Relaxed structures from a DFT study of one N2 molecule in phosphosilicate glass with one P to eight Si (modelled as Si32P4O74)

They can include metastable forms, forms that only their symmetry keeps from distorting, and reference structures, such as a clean host or a free molecule. Many lattices were held, and may come from another functional. Learned potentials proposed many of the starting structures, and made any amorphous part.

A cell of the film with one added N2 (2 N, 74 O, 4 P and 32 Si atoms), relaxed in r2SCAN+rVV10:
112
Lattice="11.5251 -0.2075 0.1174 -0.204 11.3472 0.2688 0.1155 0.2684 11.8634" pbc="T T T"
O 8.904 0.38 0.11
Si 1.59 0.341 0.216
O 1.053 5.987 0.254
Si 7.154 7.086 0.418
N 6.172 3.486 0.629
O 9.687 3.24 0.75
O 1.855 1.602 1.204
Si 2.932 2.813 1.235
O 7.874 5.86 1.175
O 1.636 10.283 1.236
O 7.238 8.357 1.425
P 8.36 0.108 1.552
Si 1.831 5.743 1.639
O 6.702 10.895 1.579
O 3.074 6.787 1.708
O 2.311 4.211 1.752
O 4.741 8.969 1.853
O 8.102 1.566 2.097
Si 9.205 2.78 2.202
Si 6.273 9.412 2.186
O 4.091 2.434 2.319
Si 3.705 7.967 2.622
O 0.019 8.544 2.555
Si 1.218 9.622 2.641
Si 8.347 5.631 2.697
O 9.004 10.63 2.669
O 0.765 5.998 2.807
O 8.519 4.029 2.932
O 9.718 6.423 2.908
O 10.456 2.225 3.046
O 2.513 8.859 3.241
Si 11.189 6.897 3.326
O 0.859 10.842 3.63
Si 4.562 2.789 3.823
O 7.212 6.073 3.774
O 6.402 9.579 3.78
O 5.356 4.192 3.864
O 4.475 7.272 3.854
O 5.564 1.676 4.422
O 0.858 2.992 4.532
Si 10.898 2.121 4.591
O 3.264 2.78 4.817
Si 6.369 5.088 4.76
O 11.256 6.95 4.926
O 11.02 0.591 5.105
Si 0.453 11.007 5.166
Si 6.478 9.614 5.388
O 9.88 2.984 5.494
P 2.012 3.416 5.501
Si 4.633 7.265 5.455
O 7.439 4.231 5.602
O 2.102 4.844 5.73
O 1.923 0.161 5.791
O 5.459 5.923 5.812
O 7.986 9.226 5.8
O 0.04 9.585 5.791
Si 6.164 1.245 5.866
O 5.468 8.519 5.99
O 7.693 1.72 6.113
O 3.153 7.449 6.096
O 6.006 10.988 6.094
Si 8.454 3.143 6.229
Si 11.307 7.821 6.248
O 1.77 2.547 6.801
O 5.248 1.939 7.028
O 9.87 7.753 6.972
O 0.935 7.408 7.091
Si 1.766 0.952 7.193
Si 8.776 8.933 7.165
P 2.437 7.267 7.46
O 9.481 10.33 7.591
O 8.757 3.602 7.751
O 0.368 0.519 7.897
O 2.945 0.601 8.207
O 2.85 6.11 8.231
O 2.742 8.615 8.246
O 7.79 8.465 8.339
Si 5.152 2.525 8.547
O 7.708 5.841 8.712
Si 10.56 10.6 8.741
O 6.394 3.495 8.84
O 3.787 3.343 8.893
Si 7.818 4.244 8.907
O 11.188 9.112 9.082
Si 7.318 7.292 9.314
O 5.704 7.378 9.423
Si 3.717 0.379 9.617
O 5.079 1.249 9.563
O 0.596 7.189 9.793
Si 2.964 8.923 9.838
O 3.951 10.174 9.985
O 9.818 11.137 10.048
Si 3.379 4.167 10.23
O 1.847 4.68 10.166
P 0.154 8.621 10.288
O 10.441 2.275 10.432
O 8.45 3.973 10.364
O 4.476 5.301 10.502
O 1.528 9.359 10.497
Si 0.774 5.779 10.641
O 10.854 4.893 10.662
Si 4.833 6.836 10.675
O 3.473 7.695 10.718
O 2.701 0.727 10.813
O 7.927 7.532 10.807
Si 10.324 0.77 11.005
Si 9.885 3.674 11.015
O 10.773 8.468 11.535
O 0.161 0.615 11.632
O 3.544 3.243 11.57
N 6.452 2.798 11.95
O 5.701 7.013 12.029

A cell of the film with one added N2 (2 N, 74 O, 4 P and 32 Si atoms), relaxed in r2SCAN+rVV10:
112
Lattice="11.5251 -0.2075 0.1174 -0.204 11.3472 0.2688 0.1155 0.2684 11.8634" pbc="T T T"
O 8.975 0.093 0.295
Si 1.63 0.358 0.252
O 1.035 5.933 0.342
Si 7.162 7.143 0.436
P 7.612 0.77 0.715
O 9.708 3.178 0.815
O 7.838 5.914 1.226
O 1.644 10.275 1.247
O 2.033 1.573 1.252
Si 3.111 2.789 1.266
O 7.276 8.464 1.39
O 6.497 10.954 1.47
O 2.444 4.183 1.743
Si 1.892 5.69 1.683
O 3.093 6.784 1.727
O 4.765 8.946 1.9
O 7.995 1.537 2.045
Si 9.122 2.719 2.231
Si 6.272 9.486 2.152
O 4.27 2.476 2.365
O 0.145 8.415 2.507
Si 1.27 9.569 2.643
Si 8.38 5.609 2.71
Si 3.741 7.936 2.658
O 9.825 6.287 2.836
O 8.451 3.999 2.933
O 0.874 5.899 2.907
O 10.31 2.138 3.148
N 9.432 10.46 3.167
Si 11.264 6.796 3.325
O 2.576 8.866 3.282
N 9.345 9.368 3.357
O 0.812 10.756 3.638
O 6.505 9.7 3.738
O 7.323 6.109 3.843
Si 4.657 2.841 3.889
O 4.495 7.212 3.881
O 5.409 4.265 3.985
O 5.678 1.753 4.492
O 0.885 2.895 4.494
Si 10.893 2.081 4.647
O 3.304 2.769 4.815
Si 6.469 5.144 4.847
O 11.218 6.929 4.918
O 11.031 0.541 5.147
Si 0.46 10.952 5.189
Si 6.51 9.671 5.36
P 2.017 3.354 5.487
Si 4.667 7.287 5.481
O 9.973 2.991 5.61
O 7.536 4.271 5.678
O 2.055 4.782 5.729
O 7.992 9.216 5.813
O 0.026 9.54 5.82
Si 6.255 1.289 5.93
O 5.586 6.023 5.891
O 5.423 8.628 5.907
O 3.192 7.409 6.145
O 6.104 11.037 6.104
O 1.745 11.437 6.055
O 7.777 1.765 6.217
Si 8.54 3.188 6.337
Si 11.292 7.772 6.259
O 1.779 2.47 6.781
O 9.851 7.712 6.98
O 5.308 1.923 7.088
O 0.936 7.347 7.074
Si 1.792 0.879 7.194
Si 8.772 8.907 7.185
P 2.429 7.204 7.483
O 9.493 10.283 7.656
O 0.409 0.413 7.914
O 8.827 3.668 7.852
O 2.98 0.543 8.198
O 2.819 6.033 8.244
O 2.705 8.545 8.293
O 7.759 8.454 8.336
Si 5.23 2.458 8.627
O 7.591 5.844 8.72
Si 10.604 10.504 8.792
O 6.486 3.4 8.924
O 3.88 3.31 8.952
Si 7.833 4.27 8.993
O 11.189 8.985 9.095
Si 7.275 7.304 9.33
O 5.668 7.463 9.469
Si 3.713 0.324 9.63
O 5.094 1.15 9.587
O 0.6 7.073 9.847
Si 2.92 8.853 9.886
O 3.898 10.108 10.042
O 9.94 11.004 10.154
Si 3.533 4.132 10.303
O 2.004 4.65 10.306
P 0.128 8.504 10.319
O 10.198 2.164 10.47
O 8.489 4.171 10.455
O 4.616 5.293 10.527
O 1.484 9.271 10.554
O 10.994 4.681 10.709
Si 0.845 5.68 10.72
Si 4.845 6.851 10.721
O 2.669 0.715 10.794
O 7.916 7.536 10.813
O 3.428 7.614 10.757
Si 10.302 0.686 11.099
Si 9.857 3.622 11.075
O 10.724 8.348 11.549
O 7.144 1.883 11.552
O 3.764 3.193 11.619
O 0.18 0.738 11.744
O 5.698 7.09 12.075

A cell of the film with one added N2 (2 N, 74 O, 4 P and 32 Si atoms), relaxed in r2SCAN+rVV10:
112
Lattice="11.5251 -0.2075 0.1174 -0.204 11.3472 0.2688 0.1155 0.2684 11.8634" pbc="T T T"
Si 1.634 0.373 0.206
O 9.007 0.06 0.277
O 1.077 5.938 0.252
Si 7.212 7.108 0.321
P 7.628 0.732 0.657
O 9.668 3.142 0.759
O 7.886 5.884 1.122
O 2.115 1.533 1.233
Si 3.133 2.798 1.219
O 1.548 10.261 1.164
O 7.334 8.437 1.257
O 6.488 10.913 1.347
Si 1.911 5.677 1.602
O 3.198 6.67 1.638
O 2.36 4.139 1.685
O 4.819 8.882 1.862
O 7.986 1.472 2.012
Si 6.335 9.437 2.044
Si 9.088 2.685 2.178
O 4.324 2.6 2.313
O -0.028 8.469 2.493
Si 8.374 5.575 2.623
Si 3.751 7.875 2.566
Si 1.185 9.54 2.553
O 0.912 5.987 2.818
O 9.832 6.207 2.788
O 8.393 3.963 2.862
O 10.29 2.127 3.093
O 2.483 8.733 3.079
N 3.826 11.237 3.164
Si 11.237 6.798 3.273
O 6.686 9.67 3.602
O 0.824 10.73 3.589
O 7.327 6.131 3.738
O 4.472 7.222 3.846
Si 4.692 2.917 3.854
O 5.39 4.357 4.002
N 3.899 10.992 4.247
O 5.761 1.865 4.439
O 0.912 2.838 4.421
Si 10.9 2.074 4.582
O 3.332 2.751 4.763
Si 6.507 5.213 4.81
O 11.203 6.888 4.873
O 10.995 0.524 5.069
Si 0.424 10.932 5.127
Si 6.653 9.69 5.222
P 2.03 3.328 5.419
Si 4.722 7.364 5.426
O 10.026 3.034 5.543
O 7.597 4.346 5.617
O 2.049 4.76 5.643
O 8.113 9.187 5.701
O -0.01 9.516 5.748
Si 6.34 1.322 5.849
O 5.499 8.717 5.768
O 5.671 6.128 5.86
O 6.297 11.088 5.928
O 1.696 11.417 6.013
O 3.267 7.493 6.126
O 7.835 1.84 6.176
Si 11.307 7.743 6.206
Si 8.599 3.257 6.276
O 1.795 2.456 6.722
O 5.354 1.851 7.03
O 0.988 7.35 6.989
O 9.889 7.675 6.974
Si 1.785 0.867 7.148
Si 8.813 8.883 7.12
P 2.472 7.225 7.433
O 9.503 10.259 7.639
O 8.885 3.723 7.795
O 0.403 0.422 7.883
O 2.98 0.52 8.143
O 2.867 6.036 8.161
O 7.731 8.432 8.208
O 2.7 8.548 8.278
Si 5.267 2.413 8.562
O 7.537 5.825 8.623
O 6.539 3.34 8.845
Si 10.623 10.487 8.764
O 3.922 3.279 8.885
Si 7.847 4.271 8.924
O 11.229 8.974 9.044
Si 7.259 7.295 9.222
O 5.659 7.481 9.394
O 5.103 1.119 9.537
Si 3.71 0.311 9.581
O 0.595 7.029 9.761
Si 2.919 8.833 9.873
O 3.883 10.097 10.033
O 9.987 10.966 10.147
Si 3.558 4.116 10.224
O 2.028 4.634 10.208
P 0.127 8.454 10.261
O 10.125 2.146 10.394
O 8.498 4.216 10.391
O 4.646 5.277 10.427
Si 0.862 5.647 10.647
Si 4.866 6.833 10.648
O 1.479 9.208 10.551
O 2.663 0.716 10.739
O 11.023 4.623 10.688
O 7.942 7.507 10.689
O 3.448 7.589 10.724
Si 9.837 3.607 11.022
Si 10.307 0.691 11.059
O 7.2 1.875 11.497
O 10.7 8.272 11.471
O 3.771 3.209 11.566
O 0.193 0.854 11.702
O 5.746 7.052 11.986

A cell of the film with one added N2 (2 N, 74 O, 4 P and 32 Si atoms), relaxed in r2SCAN+rVV10:
112
Lattice="11.5251 -0.2075 0.1174 -0.204 11.3472 0.2688 0.1155 0.2684 11.8634" pbc="T T T"
O 11.49 0.345 0.149
O 5.579 6.818 0.229
O 8.897 0.085 0.345
Si 1.541 0.405 0.327
O 1.035 5.924 0.335
Si 7.161 7.147 0.424
P 7.55 0.785 0.781
O 9.649 3.159 0.853
O 7.837 5.936 1.245
O 2.002 1.598 1.32
Si 3.08 2.813 1.304
O 7.272 8.49 1.348
O 1.565 10.306 1.283
O 6.416 10.974 1.501
Si 1.86 5.711 1.698
O 2.417 4.206 1.794
O 3.062 6.802 1.753
O 4.761 8.941 1.977
O 7.958 1.52 2.123
Si 6.279 9.481 2.158
Si 9.075 2.72 2.279
O 4.245 2.49 2.394
O 0.019 8.481 2.573
Si 8.327 5.626 2.745
Si 3.693 7.951 2.699
Si 1.187 9.598 2.678
O 0.807 5.947 2.887
O 9.748 6.335 2.941
O 8.416 4.015 2.966
O 10.265 2.136 3.19
O 2.501 8.876 3.283
Si 11.208 6.833 3.369
O 6.624 9.683 3.722
O 0.748 10.788 3.676
Si 4.615 2.821 3.931
O 7.238 6.11 3.856
O 4.411 7.213 3.934
O 5.381 4.233 4.044
O 5.609 1.712 4.541
O 0.842 2.907 4.53
Si 10.851 2.094 4.688
O 3.256 2.761 4.849
Si 6.425 5.141 4.889
O 11.244 6.932 4.966
O 10.97 0.555 5.195
Si 0.401 10.969 5.228
Si 6.605 9.656 5.341
P 1.979 3.364 5.52
Si 4.667 7.309 5.518
O 9.942 3.019 5.645
O 7.521 4.309 5.722
O 1.896 0.108 5.819
O 2.033 4.793 5.759
O 8.092 9.212 5.795
O 5.532 6.01 5.929
O 5.519 8.609 5.878
O -0.018 9.553 5.864
Si 6.238 1.254 5.962
O 6.172 11.011 6.095
O 7.741 1.791 6.219
O 3.228 7.52 6.235
Si 11.304 7.776 6.306
Si 8.508 3.204 6.37
O 1.732 2.486 6.819
O 9.875 7.686 7.047
O 0.961 7.377 7.115
Si 1.736 0.893 7.227
O 5.287 1.833 7.151
Si 8.783 8.875 7.21
P 2.447 7.263 7.552
O 9.448 10.252 7.758
O 0.353 0.423 7.944
O 8.794 3.647 7.896
O 2.917 0.548 8.237
O 2.853 6.082 8.289
O 7.704 8.375 8.277
O 2.668 8.593 8.392
Si 5.178 2.436 8.665
O 7.501 5.795 8.72
O 3.851 3.339 8.95
Si 10.586 10.493 8.86
O 6.459 3.338 8.966
Si 7.784 4.238 9.028
O 11.193 8.982 9.139
Si 7.224 7.265 9.318
N 7.044 11.121 9.445
O 5.624 7.464 9.487
Si 3.591 0.36 9.701
O 4.965 1.192 9.691
O 0.555 7.042 9.852
Si 2.862 8.87 9.993
O 3.793 10.157 10.171
Si 3.491 4.138 10.313
O 1.955 4.632 10.28
N 6.882 10.414 10.287
O 9.982 10.975 10.256
P 0.073 8.458 10.359
O 10.105 2.149 10.499
O 8.44 4.186 10.491
O 4.569 5.299 10.564
Si 0.805 5.655 10.729
O 1.415 9.215 10.673
O 2.502 0.766 10.816
O 10.954 4.652 10.759
Si 4.819 6.855 10.753
O 7.897 7.491 10.788
O 3.414 7.631 10.829
Si 9.796 3.613 11.114
Si 10.242 0.694 11.176
O 7.096 1.936 11.64
O 3.699 3.208 11.642
O 10.629 8.259 11.555

A cell of the film with one added N2 (2 N, 74 O, 4 P and 32 Si atoms), relaxed in r2SCAN+rVV10:
112
Lattice="11.5615 0.1275 0.0346 0.1273 11.7925 -0.2104 0.0342 -0.2102 11.7808" pbc="T T T"
O 4.965 10.505 0.23
O 9.381 8.402 0.307
O 9.938 3.684 0.371
O 1.696 10.796 0.897
N 7.344 1.116 1.033
O 3.667 3.744 1.324
O 11.035 6.659 1.317
N 6.508 1.631 1.557
O 1.536 5.269 1.556
O 5.711 8.229 1.609
Si 5.019 9.701 1.606
Si 9.767 7.659 1.681
Si 9.82 3.534 1.969
O 3.898 6.365 2.068
Si 3.046 4.997 2.163
O 8.608 6.708 2.237
O 3.535 9.44 2.187
Si 2.169 10.285 2.345
O 8.361 4.087 2.379
P 0.256 5.695 2.36
O 10.016 2.036 2.5
O 5.858 10.752 2.531
O 11.009 4.477 2.56
Si 5.27 7.015 2.619
O 6.299 5.77 2.678
O 10.141 8.665 2.848
O 10.545 11.256 2.805
Si 7.857 5.505 2.991
O 0.993 9.407 2.979
O 2.544 11.531 3.295
Si 11.021 9.841 3.455
Si 10.362 0.942 3.647
O 0.475 6.367 3.63
O 2.876 4.678 3.72
O 8.02 10.128 3.735
P 6.725 10.789 3.818
O 5.185 7.687 4.101
O 0.267 1.122 4.202
O 2.68 2.209 4.223
O 6.657 0.536 4.334
Si 1.845 0.863 4.487
O 8.136 5.415 4.579
O 9.238 1.024 4.818
Si 2.369 3.661 4.851
O 5.776 10.189 4.909
O 10.982 9.976 5.07
O 7.464 2.933 5.219
Si 7.73 1.347 5.272
O 0.813 3.736 5.27
Si 5.565 8.622 5.361
Si 8.313 4.251 5.701
O 9.864 3.835 5.816
O 1.822 9.115 5.797
O 2.049 0.488 6.047
O 6.898 8.096 6.092
O 3.221 3.957 6.189
O 2.859 6.602 6.177
Si 0.368 9.631 6.327
O 4.358 8.713 6.41
Si 11.301 3.471 6.456
Si 2.852 8.169 6.602
O 7.334 0.769 6.768
O 11.511 1.936 6.936
Si 3.529 5.339 6.951
O 5.135 5.475 7.001
O 7.69 4.836 7.066
O 0.439 10.996 7.217
Si 1.019 0.663 7.296
O 11.386 8.594 7.315
O 9.073 7.546 7.469
Si 7.541 8.01 7.57
O 11.583 4.372 7.757
Si 6.45 5.396 7.928
O 8.855 2.353 7.959
P 7.836 1.328 8.146
O 2.444 8.289 8.149
Si 10.389 7.887 8.333
O 7.476 9.427 8.311
O 2.934 5.3 8.436
O 6.758 6.896 8.449
O 1.865 1.088 8.617
O 8.198 0.051 8.945
O 6.563 1.878 8.907
O 10.989 6.555 8.98
O 6.202 4.471 9.225
Si 11.278 4.997 9.19
Si 7.54 10.58 9.419
O 10.095 8.858 9.577
Si 2.625 8.463 9.724
O 6.026 10.983 9.74
O 9.979 4.296 9.888
O 4.115 9.062 9.948
Si 6.516 3.108 10.004
Si 2.465 5.467 9.961
O 1.009 4.765 10.122
O 3.591 11.629 10.134
Si 2.242 0.88 10.179
O 10.03 1.74 10.349
O 1.501 9.449 10.316
O 2.447 7.016 10.413
Si 4.672 10.495 10.449
P 9.526 3.048 10.72
O 7.951 3.205 10.776
O 8.308 10.191 10.782
O 0.941 0.251 10.898
O 2.74 2.237 10.914
O 3.55 4.736 10.881
Si 9.699 9.394 11.039
O 5.336 2.818 11.065
Si 0.878 10.569 11.311
Si 3.831 3.279 11.5
O 10.887 10.334 11.598

A cell of the film with one added N2 (2 N, 74 O, 4 P and 32 Si atoms), relaxed in r2SCAN+rVV10:
112
Lattice="11.5615 0.1275 0.0346 0.1273 11.7925 -0.2104 0.0342 -0.2102 11.7808" pbc="T T T"
O 4.893 10.417 0.205
O 9.955 3.651 0.333
O 9.431 8.442 0.354
O 1.742 10.765 0.893
O 3.703 3.745 1.312
O 11.062 6.668 1.336
O 1.552 5.247 1.554
Si 5.006 9.689 1.613
Si 9.791 7.66 1.712
O 5.726 8.236 1.676
Si 9.819 3.513 1.932
O 3.908 6.363 2.072
Si 3.067 4.988 2.156
O 8.617 6.696 2.212
O 3.544 9.416 2.24
O 8.36 4.075 2.331
P 0.27 5.668 2.361
Si 2.174 10.259 2.355
O 10.008 2.016 2.471
O 11.007 4.458 2.525
O 5.857 10.796 2.463
O 6.306 5.762 2.692
Si 5.273 7.004 2.656
O 10.543 11.237 2.788
O 10.137 8.632 2.917
Si 7.869 5.489 2.964
O 0.983 9.384 2.966
O 2.531 11.508 3.303
Si 11.021 9.835 3.465
Si 10.356 0.927 3.625
O 0.492 6.312 3.645
O 2.907 4.659 3.712
O 7.993 10.134 3.703
P 6.703 10.806 3.767
O 5.182 7.645 4.147
O 0.258 1.108 4.189
O 2.678 2.189 4.191
O 6.641 0.549 4.294
Si 1.835 0.852 4.478
O 8.174 5.394 4.546
O 9.229 1.006 4.793
Si 2.367 3.639 4.825
O 5.727 10.195 4.834
O 10.999 10.014 5.075
Si 7.722 1.335 5.243
O 7.466 2.922 5.194
O 0.807 3.71 5.221
Si 5.561 8.645 5.357
Si 8.336 4.229 5.667
O 9.877 3.796 5.786
O 1.813 9.091 5.788
O 2.053 0.491 6.039
O 2.893 6.588 6.146
O 6.917 8.183 6.089
O 3.18 3.926 6.188
Si 0.374 9.636 6.334
Si 11.316 3.458 6.428
O 4.355 8.728 6.412
Si 2.856 8.152 6.584
O 7.323 0.743 6.735
O 11.524 1.932 6.936
Si 3.551 5.313 6.909
O 5.163 5.381 6.893
O 7.733 4.82 7.035
O 0.472 10.992 7.234
Si 1.036 0.665 7.299
O 11.35 8.613 7.31
O 9.056 7.522 7.503
Si 7.525 8 7.574
O 11.607 4.385 7.71
O 8.848 2.32 7.928
Si 6.453 5.341 7.855
P 7.833 1.29 8.116
O 2.416 8.245 8.124
Si 10.385 7.882 8.342
O 3.019 5.316 8.419
O 6.695 6.856 8.359
O 7.465 9.37 8.397
O 1.885 1.101 8.613
O 8.21 0.008 8.901
O 6.565 1.827 8.892
O 11.021 6.554 8.963
O 6.211 4.414 9.153
Si 11.318 4.995 9.154
Si 7.567 10.568 9.449
O 10.099 8.833 9.603
Si 2.655 8.451 9.688
O 4.152 9.059 9.84
O 6.066 10.991 9.793
O 10.025 4.285 9.857
Si 2.52 5.465 9.935
Si 6.542 3.075 9.972
O 1.062 4.76 10.07
O 3.622 11.62 10.098
Si 2.281 0.881 10.169
O 10.095 1.728 10.293
O 1.551 9.447 10.302
O 2.501 7.011 10.402
Si 4.685 10.472 10.42
P 9.568 3.025 10.671
O 7.994 3.162 10.711
O 8.367 10.24 10.811
O 0.993 0.251 10.908
O 2.791 2.232 10.904
O 3.596 4.729 10.865
O 5.387 2.811 11.068
N 6.988 7.115 11.071
Si 9.738 9.408 11.058
Si 0.933 10.562 11.304
N 6.944 6.065 11.435
Si 3.88 3.276 11.49
O 10.941 10.341 11.589

A cell of the film with one added N2 (2 N, 74 O, 4 P and 32 Si atoms), relaxed in r2SCAN+rVV10:
112
Lattice="11.5615 0.1275 0.0346 0.1273 11.7925 -0.2104 0.0342 -0.2102 11.7808" pbc="T T T"
O 4.885 10.463 0.228
O 9.401 8.368 0.289
O 9.939 3.743 0.352
O 1.773 10.7 0.874
O 3.68 3.72 1.296
O 11.049 6.626 1.31
O 1.547 5.236 1.544
O 5.722 8.21 1.597
Si 5.044 9.69 1.609
Si 9.785 7.633 1.669
Si 9.827 3.523 1.943
Si 3.059 4.968 2.146
O 3.905 6.341 2.054
O 8.624 6.689 2.235
O 3.598 9.442 2.288
O 10.01 2.002 2.408
O 8.373 4.062 2.384
P 0.27 5.662 2.353
Si 2.203 10.254 2.357
O 5.966 10.75 2.451
O 11.022 4.445 2.558
O 6.311 5.737 2.626
Si 5.285 6.986 2.596
O 10.163 8.652 2.823
O 10.588 11.242 2.772
Si 7.863 5.485 2.977
O 1.018 9.382 2.983
O 2.523 11.541 3.267
Si 11.04 9.826 3.437
Si 10.374 0.94 3.58
O 0.493 6.337 3.621
O 2.893 4.64 3.7
O 8.079 10.148 3.757
P 6.771 10.787 3.78
O 0.265 1.174 4.131
O 5.234 7.627 4.091
O 6.67 0.531 4.326
O 2.708 2.181 4.258
Si 1.819 0.861 4.466
O 8.117 5.409 4.57
O 9.257 1.036 4.753
Si 2.384 3.645 4.849
O 5.778 10.159 4.816
O 10.977 9.97 5.05
Si 7.762 1.34 5.249
O 7.478 2.923 5.229
O 0.825 3.72 5.259
Si 5.575 8.608 5.325
Si 8.315 4.253 5.697
O 9.871 3.858 5.815
O 1.81 9.122 5.786
O 1.953 0.433 6.017
O 2.86 6.596 6.141
O 6.894 8.13 6.111
O 3.23 3.957 6.184
O 4.347 8.716 6.343
Si 0.35 9.618 6.315
Si 11.306 3.471 6.444
Si 2.85 8.164 6.562
O 7.448 0.745 6.756
N 4.621 0.925 6.875
O 11.478 1.928 6.918
Si 3.535 5.345 6.931
O 5.141 5.486 6.982
O 7.693 4.834 7.065
O 0.379 10.972 7.227
Si 0.959 0.638 7.289
O 11.385 8.56 7.287
N 4.511 -0.05 7.398
O 9.055 7.561 7.476
Si 7.523 8.021 7.592
O 11.625 4.361 7.746
Si 6.447 5.389 7.92
O 8.913 2.351 7.989
P 7.9 1.315 8.146
O 2.463 8.261 8.115
Si 10.387 7.879 8.322
O 2.943 5.311 8.417
O 7.454 9.421 8.368
O 6.748 6.887 8.454
O 1.817 1.056 8.607
O 6.61 1.863 8.883
O 8.237 0.036 8.952
O 10.975 6.539 8.962
O 6.193 4.447 9.204
Si 11.3 4.99 9.174
Si 7.57 10.587 9.458
O 10.118 8.857 9.567
Si 2.674 8.46 9.682
O 6.075 11.018 9.826
O 10.004 4.269 9.852
Si 2.492 5.473 9.946
O 4.162 9.078 9.869
Si 6.53 3.088 9.985
O 1.028 4.788 10.114
O 3.609 11.635 10.102
Si 2.24 0.864 10.164
O 1.545 9.447 10.265
O 10.036 1.726 10.401
O 2.509 7.023 10.399
Si 4.684 10.5 10.437
P 9.537 3.05 10.715
O 7.961 3.208 10.761
O 8.365 10.206 10.81
O 0.971 0.227 10.931
O 2.742 2.234 10.874
O 3.574 4.721 10.856
O 5.35 2.782 11.046
Si 9.739 9.373 11.04
Si 0.931 10.527 11.306
Si 3.845 3.26 11.47
O 10.946 10.278 11.612

A cell of the film with one added N2 (2 N, 74 O, 4 P and 32 Si atoms), relaxed in r2SCAN+rVV10:
112
Lattice="11.5615 0.1275 0.0346 0.1273 11.7925 -0.2104 0.0342 -0.2102 11.7808" pbc="T T T"
O 4.892 10.515 0.213
O 9.301 8.402 0.273
O 9.99 3.354 0.395
O 1.774 10.6 0.793
O 3.627 3.864 1.195
O 10.865 6.589 1.282
N 0.649 1.447 1.408
N 1.253 2.375 1.5
O 1.436 5.33 1.486
O 5.655 8.215 1.554
Si 5.025 9.713 1.585
Si 9.676 7.678 1.662
Si 9.731 3.489 1.977
Si 2.946 5.041 2.088
O 3.796 6.416 2.059
O 8.299 4.191 2.182
P 0.145 5.673 2.316
O 8.47 6.83 2.283
O 3.593 9.517 2.304
Si 2.166 10.272 2.318
O 5.99 10.731 2.419
O 10.949 4.425 2.532
O 6.205 5.746 2.619
Si 5.204 7.017 2.578
O 9.763 2.06 2.7
O 10.16 8.694 2.771
Si 7.774 5.532 2.927
O 10.567 11.279 2.874
O 1.003 9.398 2.977
O 2.398 11.612 3.177
Si 11.03 9.829 3.458
O 2.739 4.659 3.622
O 0.349 6.355 3.584
O 8.097 10.133 3.727
P 6.792 10.777 3.744
Si 10.282 0.941 3.756
O 5.194 7.671 4.069
O 2.626 2.212 4.218
O 6.677 0.525 4.256
O 0.185 1.219 4.251
Si 1.762 0.885 4.462
O 8.088 5.353 4.499
Si 2.346 3.676 4.823
O 5.814 10.171 4.805
O 9.208 0.92 4.975
O 10.992 9.883 5.078
O 7.437 2.897 5.172
Si 7.68 1.314 5.281
Si 5.603 8.623 5.306
O 0.838 3.775 5.393
Si 8.281 4.218 5.648
O 9.836 3.794 5.744
O 1.857 9.095 5.792
O 1.991 0.437 5.996
O 3.349 3.983 6.047
O 6.924 8.073 6.045
O 2.997 6.61 6.085
Si 0.394 9.575 6.331
O 4.409 8.766 6.365
Si 11.241 3.44 6.471
Si 2.927 8.161 6.556
O 7.176 0.757 6.754
O 11.474 1.901 6.933
Si 3.52 5.318 6.921
O 7.644 4.832 6.996
O 0.431 10.95 7.211
Si 0.987 0.628 7.269
O 5.081 5.415 7.281
O 11.467 8.53 7.345
O 9.133 7.518 7.393
Si 7.602 7.992 7.509
O 11.356 4.306 7.812
O 8.722 2.365 7.891
Si 6.512 5.375 8.007
P 7.717 1.33 8.109
O 2.547 8.203 8.108
O 7.571 9.423 8.23
O 2.629 5.232 8.253
Si 10.413 7.845 8.323
O 6.842 6.9 8.435
O 1.869 1.075 8.559
O 8.134 0.081 8.922
O 6.459 1.873 8.894
O 10.961 6.521 9.035
Si 11.172 4.95 9.249
O 6.46 4.479 9.35
Si 7.552 10.55 9.365
O 10.069 8.831 9.543
Si 2.637 8.333 9.693
O 6.018 10.835 9.694
Si 2.376 5.344 9.834
O 9.879 4.327 10.043
O 4.114 8.917 10.016
O 3.596 11.493 9.964
Si 2.275 0.78 10.097
O 10.245 1.778 10.107
Si 6.573 3.045 10.054
O 0.938 4.65 10.13
O 1.468 9.299 10.229
O 2.426 6.874 10.344
Si 4.658 10.387 10.41
O 3.565 4.576 10.581
P 9.587 2.926 10.699
O 8.337 10.228 10.738
O 0.989 0.105 10.8
O 8.011 2.892 10.811
O 2.816 2.088 10.898
Si 9.69 9.372 11.005
O 5.386 2.798 11.114
Si 0.91 10.437 11.238
Si 3.843 3.233 11.416
O 10.913 10.261 11.577
